Computed properties of Y2Pd3Pt3Si (P1)

Y2Pd3Pt3Si was built from Y2Pt6Si (R-3m; itself a constructed crystal) by replacing 50% of the Pt by Pd in an ordered pattern.

How was it computed?
r2SCAN: meta-GGA DFT (VASP), gave the structure
HSE06: hybrid DFT (VASP), at the r2SCAN geometry
PBEsol: plane-wave DFT (GPAW), relaxed for itself
PET-MAD-S 1.6: machine-learned potential, relaxed for itself

Computing times, on virtual CPUs of a shared Intel Xeon server
Method | k-points | One run
r2SCAN (VASP) | 7×7×7 | not given
r2SCAN (GPAW) | 7×7×7 | 18 min on 8 CPUs
PBEsol (GPAW) | 7×7×7 | 4.9 min on 8 CPUs
HSE06 (VASP) | 6×6×6 | not given
PET-MAD-S 1.6 | n/a | under 1 s on 1 CPU
PBEsol+DMFT (w2dynamics) | 8×8×6 | not given
One run is the wall time to compute the 9-atom cell from scratch, at fixed geometry with those k-points, plus any analysis of its bands, orbitals and charges, which differs between methods. HSE06 (VASP) takes its exact exchange from every second k-point along each axis. DMFT's k-points and times are for primitive cells, which can have fewer atoms, and one run covers its bands and all the iterations of its loop.

HSE06 tends to make a metal's bands too wide and its moments too large, so a GGA is often nearer to measurement. The density of states is a broadened average over interpolated bands, and can be 20% or more from the value at the Fermi level itself.

What does the calculation predict?
Method | Formation energy (eV/atom) | Volume per atom (Å³) | Bulk modulus (GPa) | Density of states within 0.4 eV of E_F (states/eV per atom)
r2SCAN | −1.080 | 17.57 | n/a | 0.30
HSE06 | n/a | n/a | n/a | 0.24
PBEsol | −1.010 | 17.18 | n/a | 0.31
PET-MAD-S 1.6 | −1.064 | 17.65 | 147 | n/a

It has no band gap in r2SCAN. It has none in HSE06 either. Dynamical mean-field theory (PBEsol+DMFT in w2dynamics; U = 5.1 eV and J = 0.7 eV on Pd d) describes the paramagnet at 600 K. Such results depend on U and J. The paramagnet is a Fermi liquid. It has a mass enhancement of 1.0 and no large unscreened d moment.

What is known of its stability?
At 0 K, PET-MAD-S 1.6 finds it unstable, with imaginary vibration in a supercell of 72 atoms (down to 41i cm⁻¹).

Where are the atoms?
The crystal is triclinic, P1 (No. 1), with a = 5.650 Å, b = 5.673 Å, c = 6.533 Å, α = 64.8°, β = 64.7°, γ = 60.2°. Its sites are Si (0.007, 0.996, 0.001); Y (0.722, 0.732, 0.826), (0.273, 0.271, 0.173); Pt (0.264, 0.273, 0.707), (0.733, 0.729, 0.293), (0.240, 0.724, 0.301); Pd (0.764, 0.274, 0.699), (0.270, 0.772, 0.691), (0.728, 0.229, 0.309).